Relaxed structures from a DFT study of these cases:
- MoOCl4 adsorbed on a full inhibitor layer of butylphosphonic acid (bound by BuPO3H2 → PC4H10O3* + ½ H2; 5.9 per nm²) on bare Mo(110)
- the reaction [C4H9O3P]H* + MoOCl4 → [C4H9O3P]MoOCl3* + HCl at a full inhibitor layer of butylphosphonic acid (bound by BuPO3H2 → PC4H10O3* + ½ H2; 5.9 per nm²) on bare Mo(110)
- the reaction MoOCl4 → MoOCl3* + Cl* at a full inhibitor layer of butylphosphonic acid (bound by BuPO3H2 → PC4H10O3* + ½ H2; 5.9 per nm²) on bare Mo(110)
- the reaction MoOCl4 → MoCl4* + O* at a full inhibitor layer of butylphosphonic acid (bound by BuPO3H2 → PC4H10O3* + ½ H2; 5.9 per nm²) on bare Mo(110)
- MoOCl4 adsorbed on a full inhibitor layer of butylphosphonic acid (bound by BuPO3H2 → PC4H10O3* + ½ H2; 5.9 per nm²), less one molecule per cell, on bare Mo(110)
- the reaction MoOCl4 → MoOCl3* + Cl* at a full inhibitor layer of butylphosphonic acid (bound by BuPO3H2 → PC4H10O3* + ½ H2; 5.9 per nm²), less one molecule per cell, on bare Mo(110)
- the reaction [C4H9O3P]H* + MoOCl4 → [C4H9O3P]MoOCl3* + HCl at a full inhibitor layer of butylphosphonic acid (bound by BuPO3H2 → PC4H10O3* + ½ H2; 5.9 per nm²), less one molecule per cell, on bare Mo(110)

They can include metastable forms and reference structures, such as a clean host or a free molecule. Learned potentials proposed many of the starting structures, and made any amorphous part.

A slab (C32Cl4H80Mo89O25P8, net moment 1 μB), relaxed in r2SCAN+rVV10 with the first 44 atoms held:
238
Lattice="12.9631 0 0 -6.1003 11.8623 0 0 0 32.5" pbc="T T F"
Mo 6.482 0 6
Mo 9.15 0.539 6
Mo 11.819 1.078 6
Mo 1.525 1.618 6
Mo 4.194 2.157 6
Mo 6.863 2.696 6
Mo 9.532 3.235 6
Mo -0.762 3.774 6
Mo 1.906 4.314 6
Mo 4.575 4.853 6
Mo 7.244 5.392 6
Mo -3.05 5.931 6
Mo -0.381 6.47 6
Mo 2.288 7.01 6
Mo 4.957 7.549 6
Mo 7.625 8.088 6
Mo -2.669 8.627 6
Mo 0 9.166 6
Mo 2.669 9.706 6
Mo 5.338 10.245 6
Mo -4.957 10.784 6
Mo -2.288 11.323 6
Mo 0 0 8.223
Mo 2.669 0.539 8.223
Mo 5.338 1.078 8.223
Mo 8.007 1.618 8.223
Mo 10.676 2.157 8.223
Mo 0.381 2.696 8.223
Mo 3.05 3.235 8.223
Mo 5.719 3.774 8.223
Mo 8.388 4.314 8.223
Mo -1.906 4.853 8.223
Mo 0.763 5.392 8.223
Mo 3.431 5.931 8.223
Mo 6.1 6.47 8.223
Mo 8.769 7.01 8.223
Mo -1.525 7.549 8.223
Mo 1.144 8.088 8.223
Mo 3.813 8.627 8.223
Mo 6.482 9.166 8.223
Mo -3.813 9.706 8.223
Mo -1.144 10.245 8.223
Mo 1.525 10.784 8.223
Mo 4.194 11.323 8.223
Mo 4.195 2.157 10.446
Mo 4.577 4.86 10.423
Mo 7.247 5.367 10.446
Mo 2.286 7.003 10.434
Mo 7.63 8.095 10.425
Mo -2.665 8.621 10.43
Mo 5.349 10.252 10.446
Mo -4.953 10.798 10.449
Mo -2.282 11.333 10.436
Mo 6.494 0.006 10.487
Mo 9.159 0.529 10.495
Mo 11.815 1.087 10.463
Mo 1.521 1.614 10.451
Mo 6.876 2.682 10.491
Mo 9.519 3.221 10.49
Mo -0.763 3.768 10.456
Mo 1.894 4.318 10.457
Mo 9.917 5.915 10.467
Mo -0.392 6.47 10.457
Mo 4.951 7.549 10.452
Mo -0.001 9.157 10.47
Mo 2.667 9.719 10.466
Mo 3.025 3.29 12.55
Mo 5.683 3.842 12.516
Mo 8.788 6.995 12.482
Mo -1.152 10.258 12.524
Mo 2.731 0.592 12.583
Mo 0.426 2.665 12.635
Mo -1.91 4.878 12.587
Mo 0.746 5.427 12.629
Mo 3.461 5.912 12.593
Mo 6.034 6.495 12.557
Mo 1.136 8.089 12.567
Mo 3.802 8.609 12.592
Mo 6.56 9.125 12.555
Mo -3.868 9.707 12.608
Mo 4.271 11.296 12.629
Mo 5.269 1.077 12.693
Mo 8.045 1.582 12.687
Mo 10.723 2.187 12.687
Mo 8.361 4.312 12.738
Mo 1.476 10.763 12.749
Mo 6.87 11.806 12.654
Mo -1.586 7.554 12.759
O 8.474 5.828 14.386
O 6.416 7.816 14.356
O -1.388 9.049 14.388
O 7.772 2.876 14.518
O 1.103 9.217 14.525
O 7.96 0.034 14.571
O -2.009 6.138 14.561
O 3.333 4.992 14.673
O 5.609 1.466 14.815
O 11.003 2.39 14.85
O 0.581 2.49 14.805
O 0.867 5.474 14.813
O 4.001 8.394 14.795
O -3.933 9.942 14.76
O 4.283 11.331 14.784
O -5.882 11.622 14.826
O 2.543 0.597 14.874
H 1.97 1.412 14.947
O 5.671 4.011 14.876
H 4.703 4.218 15.048
P 6.442 2.658 15.271
P 9.623 6.216 15.346
P -0.206 9.351 15.331
P -4.517 11.22 15.347
P 5.398 8.268 15.423
H -3.665 8.444 15.388
H -0.328 11.572 15.369
H 2.991 7.574 15.47
H 5.397 10.413 15.497
H -0.224 4.767 15.595
P 2.189 5.508 15.584
P 3.025 11.726 15.567
H 9.89 1.83 15.733
P -0.683 2.667 15.659
O -0.396 10.778 15.949
O -3.595 7.629 15.956
O 5.817 9.65 15.999
O 2.47 6.949 16.085
O -0.721 4.128 16.199
O 9.328 1.219 16.311
H -0.489 7.288 16.36
H 9.516 4.152 16.46
H 5.095 6.202 16.527
H 2.438 9.633 16.488
C 9.639 5.185 16.805
C 5.493 7.177 16.825
C -0.241 8.281 16.754
H 12.05 0.661 16.883
H 1.815 3.561 16.881
C 2.809 10.568 16.909
H 3.898 2.03 17.046
C 6.715 2.613 17.032
H 6.567 7.04 16.993
C 2.164 4.572 17.099
H 0.783 8.208 17.125
C -4.226 11.208 17.112
C -0.649 1.685 17.155
H 7.621 3.197 17.202
H -2.306 5.242 17.189
H 3.844 10.369 17.21
H -3.17 10.913 17.167
H 6.974 1.58 17.277
H 1.857 0.386 17.449
H 3.214 4.481 17.394
H 0.397 1.673 17.477
H -2.213 8.771 17.522
H 5.26 4.109 17.575
H 7.63 5.332 17.639
H 7.949 9.291 17.724
H 5.181 0.155 17.887
C 5.57 3.114 17.915
H 0.347 5.409 17.92
C 8.664 5.533 17.936
H 3.769 7.941 17.881
C -1.188 8.685 17.891
H 0.967 11.123 17.906
C 4.373 2.173 18.028
H 10.423 2.33 18
C -5.066 10.339 18.042
H 6.846 10.628 17.975
C 4.817 7.719 18.088
C 2.023 10.993 18.148
C 1.371 5.21 18.243
H 8.726 6.603 18.156
C 11.457 2.192 18.319
H -0.901 9.666 18.28
H 5.295 8.664 18.365
H 8.49 0.095 18.517
H 1.82 6.177 18.494
C 4.747 0.824 18.631
H -1.141 3.17 18.644
H -1.358 6.665 18.593
H 3.637 2.654 18.677
H 1.921 8.957 18.826
H 5.974 3.26 18.922
H 8.917 3.667 18.991
H 4.428 5.801 18.998
C -1.128 7.652 19.012
H 11.154 0.228 19.133
H 3.877 0.327 19.061
H 1.004 3.314 19.192
C 9.01 4.74 19.197
C 2.176 9.94 19.242
C 4.907 6.752 19.26
H 5.477 0.945 19.437
H 10.071 4.906 19.423
H -0.097 7.587 19.377
C 11.492 1.212 19.487
C 1.361 4.313 19.472
H 5.958 6.515 19.453
H 3.234 9.875 19.522
C -4.588 10.483 19.48
H -3.541 10.175 19.555
H -0.434 1.082 19.819
H 2.383 4.168 19.832
H -3.106 7.951 19.845
H -4.601 11.538 19.769
C -2.063 7.941 20.172
H 7.499 8.622 20.19
H 0.266 10.276 20.213
H 7.118 4.831 20.272
H -0.535 4.976 20.309
H 9.575 1.741 20.373
C 8.167 5.096 20.41
H 3.193 7.469 20.381
C 4.265 7.308 20.523
C 7.525 9.685 20.455
H 6.494 10.049 20.459
C 1.326 10.216 20.467
C 0.512 4.86 20.608
H 8.227 6.165 20.633
H -1.848 8.908 20.631
C 10.628 1.663 20.656
H 4.711 8.267 20.8
H 0.874 5.839 20.933
H -1.968 7.179 20.949
H 1.587 11.165 20.936
H 10.949 2.641 21.023
Cl 4.536 3.918 21.238
H 1.441 9.432 21.219
H 8.508 4.551 21.291
Cl 2.26 1.661 21.431
H 4.391 6.622 21.358
H 10.692 0.963 21.49
H 0.551 4.191 21.467
H 7.912 9.769 21.471
Cl 6.776 1.727 21.757
Cl -1.622 11.306 22.09
Mo 4.47 1.784 22.27
O 4.347 2.099 23.883

A slab (C32Cl4H80Mo89O25P8), relaxed in r2SCAN+rVV10 with the first 44 atoms held:
238
Lattice="12.9631 0 0 -6.1003 11.8623 0 0 0 32.5" pbc="T T F"
Mo 6.482 0 6
Mo 9.15 0.539 6
Mo 11.819 1.078 6
Mo 1.525 1.618 6
Mo 4.194 2.157 6
Mo 6.863 2.696 6
Mo 9.532 3.235 6
Mo -0.762 3.774 6
Mo 1.906 4.314 6
Mo 4.575 4.853 6
Mo 7.244 5.392 6
Mo -3.05 5.931 6
Mo -0.381 6.47 6
Mo 2.288 7.01 6
Mo 4.957 7.549 6
Mo 7.625 8.088 6
Mo -2.669 8.627 6
Mo 0 9.166 6
Mo 2.669 9.706 6
Mo 5.338 10.245 6
Mo -4.957 10.784 6
Mo -2.288 11.323 6
Mo 0 0 8.223
Mo 2.669 0.539 8.223
Mo 5.338 1.078 8.223
Mo 8.007 1.618 8.223
Mo 10.676 2.157 8.223
Mo 0.381 2.696 8.223
Mo 3.05 3.235 8.223
Mo 5.719 3.774 8.223
Mo 8.388 4.314 8.223
Mo -1.906 4.853 8.223
Mo 0.763 5.392 8.223
Mo 3.431 5.931 8.223
Mo 6.1 6.47 8.223
Mo 8.769 7.01 8.223
Mo -1.525 7.549 8.223
Mo 1.144 8.088 8.223
Mo 3.813 8.627 8.223
Mo 6.482 9.166 8.223
Mo -3.813 9.706 8.223
Mo -1.144 10.245 8.223
Mo 1.525 10.784 8.223
Mo 4.194 11.323 8.223
Mo 11.8 1.1 10.44
Mo 4.561 4.837 10.441
Mo -3.038 5.936 10.443
Mo -0.38 6.466 10.447
Mo 2.292 6.992 10.441
Mo 7.608 8.098 10.421
Mo -2.665 8.619 10.417
Mo -4.967 10.793 10.438
Mo -2.279 11.346 10.439
Mo 6.504 0.005 10.461
Mo 9.15 0.526 10.497
Mo 1.537 1.63 10.458
Mo 4.194 2.156 10.471
Mo 6.862 2.69 10.485
Mo 9.518 3.233 10.482
Mo -0.749 3.771 10.452
Mo 1.909 4.307 10.47
Mo 7.241 5.377 10.461
Mo 4.96 7.552 10.481
Mo 0.004 9.154 10.453
Mo 2.668 9.716 10.458
Mo 5.332 10.243 10.456
Mo 12.943 0.002 12.531
Mo 8.794 7.066 12.499
Mo -3.87 9.673 12.518
Mo -1.11 10.229 12.485
Mo 2.717 0.476 12.612
Mo 0.386 2.664 12.638
Mo 5.751 3.75 12.586
Mo -1.906 4.894 12.563
Mo 0.781 5.405 12.632
Mo 6.032 6.506 12.563
Mo 1.144 8.078 12.556
Mo 3.792 8.622 12.591
Mo 4.219 11.311 12.632
Mo 5.276 1.032 12.665
Mo 8.016 1.575 12.701
Mo 10.667 2.227 12.659
Mo 3.11 3.16 12.699
Mo 8.395 4.411 12.655
Mo 3.47 5.855 12.652
Mo -1.555 7.538 12.71
Mo 6.552 9.204 12.707
Mo 1.464 10.751 12.746
O 8.544 5.976 14.399
O 6.317 7.899 14.426
O -1.423 9.018 14.416
O -3.551 10.874 14.367
O 7.893 0.134 14.479
Cl 7.355 3.239 14.52
O -1.91 6.043 14.509
O 1.052 9.275 14.538
O 6.906 10.854 14.501
O 3.377 5.471 14.718
O 5.197 1.183 14.821
O 0.3 2.485 14.787
O 3.103 2.592 14.847
O 10.77 2.68 14.846
O 0.86 5.487 14.789
O 3.879 8.343 14.76
O 4.192 11.356 14.872
H -2.722 8.344 15.233
P -3.213 6.246 15.315
P -4.769 11.07 15.311
H 1.099 1.416 15.355
P -0.247 9.402 15.358
H -0.584 11.663 15.358
H 2.748 7.771 15.506
P 5.219 8.147 15.482
P 2.908 11.848 15.549
H -0.185 4.847 15.584
P 2.156 5.713 15.589
H 9.712 2 15.667
P 4.27 2.086 15.675
P -0.909 2.819 15.675
O -3.229 7.729 15.824
H 5.105 10.247 15.777
O 1.41 0.622 15.92
O -0.5 10.818 15.923
H 5.239 5.898 16.025
O 2.183 7.184 16.111
O 9.185 1.361 16.245
O 4.997 3.38 16.22
O -0.727 4.257 16.222
O 5.436 9.461 16.304
H 7.996 9.041 16.516
H 9.437 4.284 16.617
C 5.445 6.792 16.622
H -0.452 7.379 16.563
H 2.537 9.76 16.578
C 9.666 5.328 16.845
H 6.533 6.81 16.758
C -4.616 10.042 16.759
H 3.594 0.144 16.882
H 11.62 0.846 16.947
H 5.693 3.199 16.9
H 1.761 3.759 16.856
C -0.24 8.413 16.852
H -3.535 9.955 16.915
C 2.418 10.795 16.904
C 2.153 4.749 17.092
H 1.354 10.979 17.06
C 3.981 1.12 17.166
C -0.934 1.833 17.175
H -2.273 5.347 17.218
H 0.797 8.413 17.183
H 3.208 4.612 17.342
H 0.118 1.679 17.422
H 5.008 0.942 17.519
H 7.72 5.492 17.787
H -2.177 8.714 17.792
C 8.734 5.873 17.936
H 3.687 6.908 17.885
H 8.693 6.965 17.892
H 2.135 1.863 17.997
C 4.755 6.72 17.986
C -1.121 8.872 18.019
H 6.615 10.537 17.959
C -5.261 10.561 18.046
H 0.334 5.406 18.059
H 4.224 10.932 18.121
H 10.285 2.653 18.182
Cl 7.251 2.76 18.232
H -0.979 9.943 18.198
C 3.139 11.053 18.225
H -4.975 11.6 18.218
C 3.176 1.73 18.306
C 1.408 5.399 18.263
H 4.861 5.685 18.335
C 11.346 2.483 18.381
H 1.711 6.445 18.359
H 9.057 0.225 18.527
H -1.162 3.465 18.543
H 3.567 2.719 18.555
H 5.174 8.679 18.793
H 7.976 8.652 18.975
H 2.824 9.072 19
H -0.884 7.023 19.086
H 6.407 7.474 19.113
C 5.327 7.628 19.062
C -4.814 9.702 19.221
H 9.313 4.357 19.344
C 9.227 5.446 19.319
C -0.747 8.092 19.276
H -3.732 9.801 19.341
C 2.612 10.107 19.298
H 1.523 10.207 19.339
H -3.164 11.694 19.275
C 3.243 0.845 19.545
H 12.356 0.949 19.528
H 1.333 3.65 19.506
H -2.724 5.84 19.469
H 0.324 8.225 19.464
C 1.679 4.685 19.579
C 11.513 1.638 19.654
H 2.762 4.63 19.74
H 10.634 1.007 19.796
H 4.282 0.758 19.86
O 6.479 0.4 20.162
H 7.309 5.501 20.326
H 1.347 1.422 20.435
Mo 6.932 1.981 20.441
C 8.317 5.906 20.447
C 4.715 7.32 20.421
H 3.629 7.448 20.402
H -2.593 8.26 20.407
H 6.372 9.906 20.435
H 8.238 6.996 20.48
C -1.533 8.5 20.512
C 7.451 10.046 20.526
Cl 5.211 3.534 20.615
C 2.403 1.351 20.706
H -0.063 5.411 20.659
H 4.92 6.287 20.708
H -1.445 9.574 20.696
H 4.28 10.317 20.671
C 3.191 10.392 20.674
C 1.024 5.372 20.768
H -5.336 11.084 20.809
C -1.226 2.488 20.897
H -0.262 2.996 20.851
H 1.385 6.398 20.873
H 2.737 2.339 21.024
H 10.963 3.25 20.996
H 2.931 11.401 21.002
H 5.111 7.971 21.202
H 7.801 9.413 21.344
H 8.692 5.57 21.415
H -1.165 7.977 21.397
H 2.811 9.694 21.422
H 2.481 0.684 21.567
H 1.245 4.845 21.698
H 11.719 1.882 21.804
Cl 8.524 2.476 21.996

A slab (C32Cl4H80Mo89O25P8, net moment 2 μB), relaxed in r2SCAN+rVV10 with the first 44 atoms held:
238
Lattice="12.9631 0 0 -6.1003 11.8623 0 0 0 32.5" pbc="T T F"
Mo 6.482 0 6
Mo 9.15 0.539 6
Mo 11.819 1.078 6
Mo 1.525 1.618 6
Mo 4.194 2.157 6
Mo 6.863 2.696 6
Mo 9.532 3.235 6
Mo -0.762 3.774 6
Mo 1.906 4.314 6
Mo 4.575 4.853 6
Mo 7.244 5.392 6
Mo -3.05 5.931 6
Mo -0.381 6.47 6
Mo 2.288 7.01 6
Mo 4.957 7.549 6
Mo 7.625 8.088 6
Mo -2.669 8.627 6
Mo 0 9.166 6
Mo 2.669 9.706 6
Mo 5.338 10.245 6
Mo -4.957 10.784 6
Mo -2.288 11.323 6
Mo 0 0 8.223
Mo 2.669 0.539 8.223
Mo 5.338 1.078 8.223
Mo 8.007 1.618 8.223
Mo 10.676 2.157 8.223
Mo 0.381 2.696 8.223
Mo 3.05 3.235 8.223
Mo 5.719 3.774 8.223
Mo 8.388 4.314 8.223
Mo -1.906 4.853 8.223
Mo 0.763 5.392 8.223
Mo 3.431 5.931 8.223
Mo 6.1 6.47 8.223
Mo 8.769 7.01 8.223
Mo -1.525 7.549 8.223
Mo 1.144 8.088 8.223
Mo 3.813 8.627 8.223
Mo 6.482 9.166 8.223
Mo -3.813 9.706 8.223
Mo -1.144 10.245 8.223
Mo 1.525 10.784 8.223
Mo 4.194 11.323 8.223
Mo 11.8 1.099 10.441
Mo 4.562 4.837 10.44
Mo -3.039 5.935 10.443
Mo -0.381 6.466 10.447
Mo 2.292 6.992 10.441
Mo 7.609 8.098 10.42
Mo -2.665 8.619 10.417
Mo -4.967 10.793 10.438
Mo -2.28 11.346 10.439
Mo 6.505 0.005 10.46
Mo 9.15 0.526 10.497
Mo 1.536 1.63 10.459
Mo 4.194 2.155 10.469
Mo 6.862 2.69 10.484
Mo 9.517 3.232 10.483
Mo -0.751 3.771 10.452
Mo 1.909 4.307 10.47
Mo 7.241 5.377 10.461
Mo 4.96 7.551 10.48
Mo 0.004 9.153 10.453
Mo 2.669 9.715 10.458
Mo 5.333 10.243 10.456
Mo 12.942 0.001 12.534
Mo 8.793 7.067 12.5
Mo -3.87 9.676 12.519
Mo -1.109 10.228 12.485
Mo 2.715 0.478 12.614
Mo 0.382 2.664 12.64
Mo 5.751 3.75 12.586
Mo -1.908 4.894 12.563
Mo 0.779 5.406 12.632
Mo 6.031 6.506 12.563
Mo 1.145 8.077 12.556
Mo 3.791 8.621 12.591
Mo 4.219 11.311 12.632
Mo 5.276 1.032 12.659
Mo 8.014 1.571 12.701
Mo 10.667 2.227 12.663
Mo 3.11 3.164 12.694
Mo 8.396 4.413 12.656
Mo 3.47 5.853 12.652
Mo -1.557 7.538 12.711
Mo 6.555 9.205 12.709
Mo 1.464 10.75 12.746
O 8.546 5.974 14.4
O 6.318 7.894 14.422
O -1.421 9.019 14.413
O -3.553 10.874 14.37
O 7.894 0.131 14.48
Cl 7.359 3.233 14.516
O -1.911 6.05 14.507
O 1.053 9.273 14.535
O 6.906 10.847 14.499
O 3.37 5.463 14.715
O 5.194 1.179 14.808
O 0.294 2.486 14.787
O 3.081 2.562 14.826
O 10.765 2.674 14.847
O 0.855 5.489 14.786
O 3.882 8.338 14.758
O 4.191 11.35 14.868
H -2.722 8.352 15.224
P -3.213 6.253 15.316
P -4.772 11.066 15.315
H 1.092 1.413 15.355
P -0.245 9.4 15.359
H -0.582 11.658 15.353
H 2.748 7.766 15.506
P 5.221 8.141 15.481
H -0.195 4.848 15.581
P 2.151 5.71 15.589
P 2.908 11.838 15.551
H 9.708 1.992 15.674
P 4.258 2.08 15.655
P -0.914 2.818 15.678
O -3.235 7.74 15.812
H 5.109 10.24 15.778
O 1.4 0.619 15.922
O -0.497 10.818 15.92
H 5.243 5.891 16.012
O 2.183 7.181 16.11
O 4.97 3.392 16.17
O -0.735 4.258 16.219
O 9.185 1.349 16.251
O 5.44 9.454 16.303
H 7.997 9.041 16.529
H 9.442 4.301 16.634
C 5.451 6.782 16.614
H -0.45 7.377 16.564
H 2.546 9.746 16.571
H 6.539 6.8 16.746
H 5.688 3.224 16.827
C -4.616 10.043 16.767
H 3.584 0.155 16.883
H 1.752 3.756 16.853
C 9.673 5.347 16.853
C -0.24 8.412 16.852
H -3.535 9.959 16.922
C 2.424 10.779 16.902
H 11.626 0.846 16.956
C 2.147 4.745 17.09
H 1.359 10.956 17.062
C 3.988 1.128 17.157
C -0.935 1.837 17.181
H -2.263 5.368 17.22
H 0.797 8.414 17.184
H 3.202 4.604 17.336
H 0.119 1.691 17.429
H 5.019 0.937 17.488
H 7.73 5.538 17.793
H -2.177 8.713 17.794
C 8.749 5.899 17.947
H 3.697 6.884 17.886
H 8.728 6.992 17.911
H 2.17 1.908 18.014
C 4.767 6.702 17.981
C -1.121 8.873 18.02
H 6.614 10.541 17.968
Cl 7.224 2.826 18.142
H 0.334 5.4 18.07
C -5.261 10.565 18.053
H 4.232 10.915 18.116
H 10.279 2.648 18.189
H -0.979 9.943 18.198
C 3.148 11.032 18.224
H -4.976 11.606 18.222
C 3.21 1.748 18.31
C 1.409 5.394 18.266
H 4.879 5.666 18.326
C 11.341 2.484 18.388
H 1.712 6.44 18.36
H 9.066 0.203 18.531
H 3.626 2.726 18.566
H -1.172 3.468 18.55
H 5.176 8.66 18.793
H 7.985 8.659 18.985
H 2.837 9.048 18.99
H -0.883 7.025 19.09
H 6.42 7.463 19.103
C 5.339 7.61 19.058
C -4.812 9.711 19.23
H 9.31 4.36 19.339
C 9.231 5.45 19.327
C -0.745 8.095 19.278
C 2.625 10.081 19.294
H 1.536 10.183 19.341
H -3.139 11.701 19.257
H -3.73 9.816 19.352
C 3.267 0.849 19.541
H 12.359 0.954 19.531
H 1.34 3.646 19.512
H -2.718 5.835 19.489
H 0.326 8.229 19.464
C 1.69 4.681 19.581
C 11.512 1.637 19.66
H 2.774 4.622 19.735
H 10.637 1.001 19.802
H 4.303 0.755 19.866
O 6.505 0.302 20.266
Mo 6.867 1.947 20.32
H 7.309 5.497 20.327
H 1.36 1.404 20.42
C 4.733 7.294 20.418
H 3.647 7.42 20.404
H -2.59 8.268 20.41
H 6.372 9.902 20.441
C 8.317 5.899 20.456
H 8.242 6.989 20.504
C -1.529 8.507 20.513
C 7.449 10.05 20.533
C 2.415 1.345 20.698
H -0.042 5.41 20.675
H 4.942 6.26 20.699
H -1.436 9.581 20.696
H 4.296 10.289 20.663
C 3.207 10.364 20.669
C 1.046 5.37 20.774
H -5.346 11.09 20.816
C -1.232 2.484 20.905
H -0.277 3.008 20.856
Cl 5.231 3.521 20.899
H 1.409 6.396 20.875
H 2.736 2.336 21.019
H 10.941 3.228 21.016
H 2.942 11.37 21.001
H 5.131 7.941 21.2
H 8.684 5.544 21.42
H -1.162 7.985 21.399
H 7.803 9.421 21.352
H 2.829 9.662 21.414
H 2.498 0.678 21.558
H 1.275 4.845 21.703
H 11.727 1.871 21.807
Cl 8.449 2.429 21.933
